Relaxed structures from a DFT study of Sn at the coincidence interface of Cu(111) with O-terminated α-quartz SiO2(0001)

They can include metastable forms and reference structures, such as a clean host or a free molecule. Learned potentials proposed many of the starting structures, and made any amorphous part.

A slab (Cu86O36Si15Sn), relaxed in r2SCAN with the first 21 atoms held:
138
Lattice="7.585 4.3792 0 -7.585 4.3792 0 0 0 38.24" pbc="T T F"
Si -5.202 5.273 15.037
Si -0.145 5.273 15.037
Si 4.911 5.273 15.037
O -5.682 3.957 15.834
O -0.626 3.957 15.834
O 4.431 3.957 15.834
O -2.486 2.061 16.173
O 2.571 2.061 16.173
O 0.042 6.44 16.173
Cu -2.304 3.803 17.198
Cu 2.752 3.803 17.198
Cu 0.224 8.182 17.198
Cu -1.096 1.52 17.548
Cu -3.625 5.899 17.548
Cu 1.432 5.899 17.548
Cu 1.357 1.556 17.64
Cu -4.838 3.718 17.564
Cu 0.218 3.717 17.564
Cu 5.275 3.717 17.564
Cu -1.172 5.935 17.64
Cu 3.885 5.936 17.64
O -0.529 1.847 6.507
O -3.056 6.23 6.506
O 2 6.226 6.505
O -0.755 3.024 7.585
O 4.296 3.028 7.583
O 1.773 7.404 7.583
Si -0.219 1.567 8.07
Si 2.309 5.947 8.069
Si -2.748 5.952 8.07
O 1.274 1.397 8.599
O -1.255 5.787 8.6
O 3.801 5.777 8.599
O -3.751 5.072 8.976
O 1.303 5.071 8.975
O 6.362 5.07 8.977
Si -5.2 5.305 9.665
Si -0.145 5.307 9.665
Si 4.912 5.305 9.666
O -5.657 3.916 10.359
O -0.607 3.919 10.355
O 4.454 3.917 10.359
O -2.517 2.098 10.775
O 2.539 2.099 10.774
O 0.014 6.477 10.776
Si -1.569 3.216 11.454
Si 3.487 3.216 11.455
Si 0.961 7.595 11.456
O -2.508 4.34 12.132
O 2.549 4.341 12.132
O 0.022 8.72 12.131
O -0.623 2.506 12.556
O -3.154 6.883 12.559
O 1.904 6.885 12.561
Si -0.139 1.126 13.242
Si -2.668 5.504 13.244
Si 2.389 5.504 13.244
O 1.289 1.381 13.95
O -1.238 5.76 13.949
O 3.818 5.76 13.95
O -3.767 5.026 14.328
O 1.29 5.026 14.328
O 6.346 5.027 14.326
Cu 0.135 0.81 19.529
Cu -2.391 5.189 19.532
Cu 2.665 5.189 19.53
Cu -3.622 3.046 19.564
Cu -1.119 3.029 19.551
Cu 1.435 3.046 19.563
Cu 3.936 3.028 19.55
Cu -4.901 5.201 19.614
Cu 0.157 5.2 19.618
Cu 5.212 5.2 19.615
Cu -1.092 7.425 19.563
Cu 1.41 7.407 19.55
Cu -2.38 2.302 21.627
Cu 0.15 2.295 21.62
Cu 2.681 2.3 21.625
Cu -6.182 4.486 21.624
Cu -3.633 4.487 21.647
Cu -1.124 4.485 21.635
Cu 3.932 4.485 21.634
Cu 6.479 4.489 21.649
Cu -2.375 6.674 21.618
Cu 0.151 6.679 21.626
Cu 2.677 6.669 21.618
Cu 1.423 4.484 21.651
Cu -1.117 1.58 23.7
Cu 1.422 1.569 23.687
Cu -4.904 3.758 23.678
Cu -2.372 3.76 23.71
Cu 0.149 3.758 23.697
Cu 2.685 3.752 23.706
Cu 5.21 3.764 23.694
Cu 1.413 5.946 23.7
Cu -3.633 5.955 23.696
Cu -1.107 5.951 23.701
Cu 3.945 5.95 23.698
Cu 0.157 8.137 23.696
Cu 0.147 0.847 25.741
Cu -4.898 5.218 25.745
Cu 1.415 7.407 25.745
Cu -3.645 3.034 25.756
Cu -1.119 3.036 25.787
Cu 1.413 3.022 25.759
Cu 3.953 3.033 25.773
Cu -2.372 5.223 25.772
Cu 0.144 5.211 25.783
Cu 2.675 5.209 25.761
Cu 5.201 5.229 25.779
Cu -1.111 7.419 25.758
Cu 0.144 2.302 27.828
Cu 2.692 2.297 27.805
Cu -6.166 4.495 27.78
Cu -3.628 4.495 27.831
Cu 1.409 4.469 27.831
Cu 3.944 4.495 27.84
Cu 6.475 4.513 27.818
Cu -2.351 6.688 27.832
Cu 0.157 6.683 27.811
Cu 2.682 6.667 27.791
Cu -2.391 2.329 27.86
Cu -1.127 4.491 27.883
Cu 1.449 1.615 29.834
Cu -4.919 3.7 29.793
Cu 0.11 8.145 29.831
Cu -1.128 1.582 29.91
Cu 0.179 3.75 29.925
Cu 2.696 3.759 29.887
Cu 5.216 3.788 29.884
Cu 1.416 5.902 29.852
Cu 3.922 5.923 29.909
Cu -3.605 6.018 29.867
Cu -1.069 5.985 29.927
Sn -2.39 3.796 30.653
Cu -4.86 5.08 31.721
Cu 1.363 7.422 31.726
Cu 0.28 0.836 31.753

A slab (Cu86O36Si15Sn), relaxed in r2SCAN with the first 21 atoms held:
138
Lattice="7.585 4.3792 0 -7.585 4.3792 0 0 0 38.24" pbc="T T F"
Si -5.202 5.273 15.037
Si -0.145 5.273 15.037
Si 4.911 5.273 15.037
O -5.682 3.957 15.834
O -0.626 3.957 15.834
O 4.431 3.957 15.834
O -2.486 2.061 16.173
O 2.571 2.061 16.173
O 0.042 6.44 16.173
Cu -2.304 3.803 17.198
Cu 2.752 3.803 17.198
Cu 0.224 8.182 17.198
Cu -1.096 1.52 17.548
Cu -3.625 5.899 17.548
Cu 1.432 5.899 17.548
Cu 1.357 1.556 17.64
Cu -4.838 3.718 17.564
Cu 0.218 3.717 17.564
Cu 5.275 3.717 17.564
Cu -1.172 5.935 17.64
Cu 3.885 5.936 17.64
O -0.529 1.846 6.503
O -3.055 6.227 6.504
O 2 6.225 6.504
O -0.758 3.024 7.58
O 4.301 3.025 7.582
O 1.77 7.403 7.581
Si -0.221 1.568 8.068
Si -2.748 5.947 8.068
Si 2.308 5.947 8.068
O 1.272 1.401 8.599
O -1.256 5.778 8.599
O 3.8 5.781 8.599
O -3.754 5.071 8.974
O 1.304 5.069 8.974
O 6.36 5.07 8.974
Si -5.202 5.305 9.664
Si -0.145 5.304 9.665
Si 4.912 5.305 9.664
O -5.661 3.917 10.357
O -0.603 3.916 10.357
O 4.453 3.917 10.356
O -2.516 2.098 10.774
O 2.541 2.098 10.774
O 0.013 6.476 10.774
Si -1.569 3.215 11.455
Si 3.488 3.215 11.454
Si 0.959 7.594 11.454
O -2.507 4.34 12.131
O 2.549 4.34 12.132
O 0.02 8.719 12.132
O -0.624 2.504 12.559
O -3.152 6.884 12.558
O 1.904 6.884 12.558
Si -0.14 1.124 13.243
Si -2.668 5.504 13.243
Si 2.389 5.504 13.243
O -1.239 5.76 13.95
O 3.818 5.761 13.95
O 1.289 1.38 13.95
O -3.767 5.027 14.327
O 1.29 5.027 14.328
O 6.346 5.026 14.327
Cu 0.137 0.809 19.531
Cu -2.392 5.187 19.53
Cu 2.665 5.188 19.531
Cu -3.619 3.044 19.562
Cu -1.118 3.026 19.55
Cu 1.434 3.044 19.561
Cu 3.938 3.026 19.55
Cu -4.9 5.201 19.615
Cu 0.158 5.198 19.617
Cu 5.211 5.197 19.613
Cu -1.092 7.425 19.564
Cu 1.409 7.405 19.552
Cu -2.376 2.295 21.625
Cu 0.15 2.292 21.622
Cu 2.678 2.299 21.626
Cu -6.181 4.482 21.629
Cu -3.635 4.483 21.644
Cu -1.124 4.483 21.629
Cu 3.934 4.48 21.634
Cu 6.478 4.486 21.65
Cu -2.376 6.669 21.617
Cu 0.15 6.676 21.628
Cu 2.679 6.669 21.617
Cu 1.424 4.482 21.651
Cu -1.111 1.573 23.702
Cu 1.419 1.568 23.691
Cu 2.688 3.75 23.71
Cu -4.906 3.754 23.688
Cu -2.372 3.755 23.697
Cu 0.152 3.76 23.692
Cu 5.213 3.751 23.692
Cu -3.637 5.947 23.689
Cu -1.106 5.946 23.701
Cu 1.419 5.947 23.698
Cu 3.949 5.944 23.691
Cu 0.156 8.133 23.705
Cu 0.15 0.842 25.762
Cu -3.642 3.022 25.751
Cu -1.115 3.036 25.767
Cu 1.411 3.028 25.757
Cu 3.953 3.016 25.767
Cu -4.907 5.215 25.752
Cu -2.374 5.216 25.756
Cu 0.156 5.219 25.777
Cu 2.685 5.21 25.763
Cu 5.209 5.209 25.758
Cu -1.107 7.404 25.774
Cu 1.412 7.401 25.764
Cu -2.372 2.288 27.809
Cu 0.148 2.31 27.818
Cu 2.676 2.302 27.809
Cu -6.173 4.481 27.812
Cu -3.629 4.491 27.799
Cu -1.109 4.509 27.84
Cu 1.42 4.493 27.831
Cu 3.955 4.472 27.818
Cu 6.483 4.482 27.83
Cu -2.352 6.665 27.839
Cu 2.676 6.672 27.813
Cu 0.151 6.673 27.874
Cu -4.884 3.768 29.802
Cu -3.687 6.008 29.846
Cu -1.089 1.554 29.882
Cu 1.396 1.61 29.857
Cu -2.345 3.682 29.851
Cu 0.172 3.744 29.88
Cu 2.682 3.78 29.884
Cu 5.21 3.777 29.88
Cu 1.435 5.93 29.939
Cu 3.973 5.905 29.857
Cu 0.149 8.158 29.941
Sn -1.157 5.918 30.658
Cu -3.53 4.554 31.744
Cu -5.968 4.552 31.766
Cu 2.838 6.819 31.765

A slab (Cu86O36Si15Sn), relaxed in r2SCAN with the first 21 atoms held:
138
Lattice="7.585 4.3792 0 -7.585 4.3792 0 0 0 38.24" pbc="T T F"
Si -5.202 5.273 15.037
Si -0.145 5.273 15.037
Si 4.911 5.273 15.037
O -5.682 3.957 15.834
O -0.626 3.957 15.834
O 4.431 3.957 15.834
O -2.486 2.061 16.173
O 2.571 2.061 16.173
O 0.042 6.44 16.173
Cu -2.304 3.803 17.198
Cu 2.752 3.803 17.198
Cu 0.224 8.182 17.198
Cu -1.096 1.52 17.548
Cu -3.625 5.899 17.548
Cu 1.432 5.899 17.548
Cu 1.357 1.556 17.64
Cu -4.838 3.718 17.564
Cu 0.218 3.717 17.564
Cu 5.275 3.717 17.564
Cu -1.172 5.935 17.64
Cu 3.885 5.936 17.64
O -0.528 1.846 6.503
O -3.057 6.225 6.503
O 2 6.225 6.503
O -0.758 3.024 7.58
O 4.299 3.024 7.58
O 1.77 7.404 7.58
Si -0.221 1.568 8.067
Si -2.749 5.946 8.067
Si 2.307 5.947 8.067
O 1.271 1.401 8.599
O -1.257 5.779 8.598
O 3.8 5.78 8.598
O -3.754 5.07 8.973
O 1.303 5.07 8.973
O 6.359 5.07 8.973
Si -5.202 5.305 9.664
Si -0.146 5.305 9.663
Si 4.911 5.305 9.664
O -5.661 3.916 10.356
O -0.604 3.916 10.356
O 4.452 3.916 10.356
O -2.516 2.097 10.774
O 2.541 2.097 10.774
O 0.012 6.476 10.773
Si -1.569 3.214 11.454
Si 3.488 3.214 11.454
Si 0.959 7.594 11.454
O -2.507 4.339 12.132
O 2.55 4.339 12.132
O 0.021 8.718 12.132
O -0.624 2.503 12.557
O -3.152 6.883 12.557
O 1.904 6.882 12.557
Si -0.14 1.124 13.243
Si -2.668 5.504 13.243
Si 2.389 5.503 13.243
O 1.289 1.38 13.95
O -1.239 5.76 13.95
O 3.817 5.76 13.95
O -3.767 5.027 14.327
O 1.29 5.026 14.328
O 6.346 5.026 14.327
Cu 0.139 0.81 19.531
Cu 3.941 3.026 19.549
Cu -2.39 5.189 19.531
Cu 2.667 5.189 19.532
Cu 1.411 7.406 19.549
Cu -3.617 3.045 19.561
Cu -1.116 3.029 19.552
Cu 1.437 3.045 19.564
Cu -4.898 5.2 19.614
Cu 0.159 5.199 19.618
Cu 5.214 5.199 19.614
Cu -1.09 7.427 19.56
Cu -2.374 2.299 21.624
Cu 0.154 2.294 21.622
Cu 2.685 2.3 21.626
Cu -6.176 4.487 21.627
Cu -3.629 4.486 21.645
Cu -1.119 4.485 21.633
Cu 3.936 4.482 21.63
Cu 6.482 4.489 21.649
Cu -2.37 6.672 21.617
Cu 0.155 6.681 21.625
Cu 2.682 6.672 21.615
Cu 1.427 4.485 21.653
Cu -1.107 1.578 23.703
Cu 1.427 1.575 23.693
Cu -4.897 3.759 23.683
Cu -2.361 3.754 23.703
Cu 0.159 3.759 23.699
Cu 2.69 3.752 23.712
Cu 5.215 3.759 23.689
Cu -1.097 5.949 23.7
Cu 3.949 5.946 23.687
Cu -3.625 5.95 23.69
Cu 1.42 5.951 23.697
Cu 0.164 8.142 23.697
Cu -3.634 3.027 25.745
Cu -4.893 5.222 25.744
Cu 0.16 0.854 25.758
Cu -1.099 3.034 25.788
Cu 1.418 3.03 25.783
Cu 3.958 3.02 25.762
Cu -2.356 5.214 25.759
Cu 0.163 5.213 25.785
Cu 2.679 5.214 25.762
Cu 5.205 5.221 25.756
Cu -1.097 7.417 25.754
Cu 1.423 7.413 25.75
Cu -2.367 2.318 27.822
Cu 2.682 2.293 27.823
Cu -6.157 4.507 27.797
Cu -3.613 4.488 27.794
Cu 3.942 4.468 27.803
Cu 6.473 4.519 27.798
Cu -2.331 6.681 27.8
Cu 0.18 6.677 27.82
Cu 2.685 6.673 27.798
Cu 0.169 2.311 27.885
Cu -1.094 4.488 27.883
Cu 1.425 4.492 27.883
Cu -4.886 3.768 29.784
Cu 3.969 5.883 29.806
Cu -3.566 5.998 29.799
Cu 0.102 8.172 29.799
Cu -1.148 1.554 29.917
Cu 2.743 3.729 29.924
Cu 5.225 3.764 29.851
Cu -1.087 6.011 29.923
Cu 1.45 1.526 29.978
Cu -2.409 3.775 29.974
Cu 1.466 5.997 29.974
Sn 0.171 3.765 30.478
Cu -3.859 2.825 31.742
Cu -4.575 5.139 31.743
Cu 1.364 7.742 31.738

A slab (Cu87O36Si15Sn), relaxed in r2SCAN with the first 21 atoms held:
139
Lattice="7.585 4.3792 0 -7.585 4.3792 0 0 0 38.24" pbc="T T F"
Si -5.202 5.273 15.037
Si -0.145 5.273 15.037
Si 4.911 5.273 15.037
O -5.682 3.957 15.834
O -0.626 3.957 15.834
O 4.431 3.957 15.834
O -2.486 2.061 16.173
O 2.571 2.061 16.173
O 0.042 6.44 16.173
Cu -2.304 3.803 17.198
Cu 2.752 3.803 17.198
Cu 0.224 8.182 17.198
Cu -1.096 1.52 17.548
Cu -3.625 5.899 17.548
Cu 1.432 5.899 17.548
Cu 1.357 1.556 17.64
Cu -4.838 3.718 17.564
Cu 0.218 3.717 17.564
Cu 5.275 3.717 17.564
Cu -1.172 5.935 17.64
Cu 3.885 5.936 17.64
O -0.529 1.842 6.512
O -3.055 6.219 6.511
O 2 6.219 6.511
O -0.757 3.02 7.588
O 4.301 3.019 7.587
O 1.772 7.398 7.587
Si -0.219 1.564 8.075
Si -2.747 5.942 8.075
Si 2.31 5.942 8.075
O 1.274 1.398 8.604
O -1.254 5.776 8.606
O 3.803 5.777 8.605
O -3.751 5.067 8.983
O 1.307 5.066 8.984
O 6.363 5.067 8.984
Si -5.2 5.302 9.67
Si -0.143 5.301 9.671
Si 4.913 5.302 9.671
O -5.661 3.913 10.361
O -0.602 3.912 10.361
O 4.453 3.913 10.361
O -2.517 2.095 10.78
O 2.54 2.094 10.781
O 0.012 6.473 10.781
Si -1.57 3.214 11.458
Si 3.486 3.214 11.458
Si 0.958 7.593 11.458
O -2.508 4.341 12.131
O 2.548 4.341 12.132
O 0.019 8.719 12.132
O -0.626 2.504 12.563
O -3.153 6.884 12.562
O 1.904 6.885 12.562
Si -0.14 1.124 13.245
Si -2.668 5.504 13.244
Si 2.389 5.504 13.244
O 1.29 1.38 13.949
O -1.238 5.76 13.949
O 3.819 5.759 13.948
O -3.767 5.025 14.328
O 1.29 5.026 14.328
O 6.346 5.024 14.329
Cu 0.139 0.812 19.532
Cu -2.39 5.189 19.531
Cu 2.667 5.19 19.532
Cu -3.617 3.047 19.563
Cu -1.115 3.029 19.551
Cu 1.438 3.046 19.56
Cu 3.941 3.027 19.551
Cu -4.898 5.202 19.616
Cu 0.161 5.202 19.615
Cu 5.214 5.2 19.614
Cu -1.088 7.427 19.561
Cu 1.411 7.408 19.551
Cu -2.372 2.301 21.625
Cu 0.154 2.296 21.622
Cu 2.683 2.303 21.625
Cu -6.177 4.486 21.629
Cu -3.629 4.489 21.648
Cu -1.118 4.488 21.628
Cu 3.937 4.485 21.634
Cu -2.37 6.675 21.616
Cu 0.156 6.681 21.628
Cu 2.683 6.674 21.617
Cu 1.427 4.486 21.652
Cu 6.481 4.49 21.651
Cu -1.109 1.577 23.704
Cu 1.425 1.57 23.689
Cu -4.898 3.762 23.688
Cu -2.362 3.76 23.7
Cu 0.156 3.76 23.696
Cu 2.689 3.754 23.712
Cu 5.213 3.759 23.696
Cu -3.63 5.958 23.692
Cu -1.101 5.952 23.698
Cu 1.423 5.952 23.698
Cu 3.951 5.952 23.69
Cu 0.16 8.139 23.705
Cu 0.159 0.849 25.761
Cu -3.626 3.034 25.75
Cu -1.104 3.035 25.78
Cu 1.419 3.024 25.763
Cu 3.955 3.031 25.78
Cu -4.892 5.229 25.751
Cu -2.362 5.227 25.757
Cu 0.162 5.221 25.769
Cu 2.692 5.219 25.761
Cu 5.207 5.223 25.764
Cu -1.105 7.414 25.767
Cu 1.425 7.413 25.755
Cu -2.364 2.306 27.836
Cu 0.162 2.311 27.846
Cu 2.691 2.307 27.836
Cu -6.154 4.501 27.805
Cu -3.617 4.502 27.8
Cu -1.098 4.505 27.84
Cu 1.434 4.486 27.818
Cu 3.959 4.491 27.846
Cu 6.479 4.505 27.816
Cu -2.354 6.683 27.839
Cu 0.166 6.686 27.834
Cu 2.698 6.686 27.806
Cu -4.869 3.783 29.814
Cu -1.088 1.584 29.904
Cu 1.422 1.619 29.892
Cu -2.338 3.745 29.886
Cu 0.168 3.773 29.9
Cu 2.704 3.776 29.906
Cu 5.228 3.768 29.9
Cu -1.136 5.936 29.937
Cu 1.442 5.911 29.865
Cu 3.988 5.931 29.891
Cu -3.634 5.991 29.882
Cu 0.13 8.184 29.865
Cu -6.083 4.497 31.801
Cu -3.631 4.503 31.776
Cu 2.73 6.757 31.8
Sn 0.107 6.655 32.102
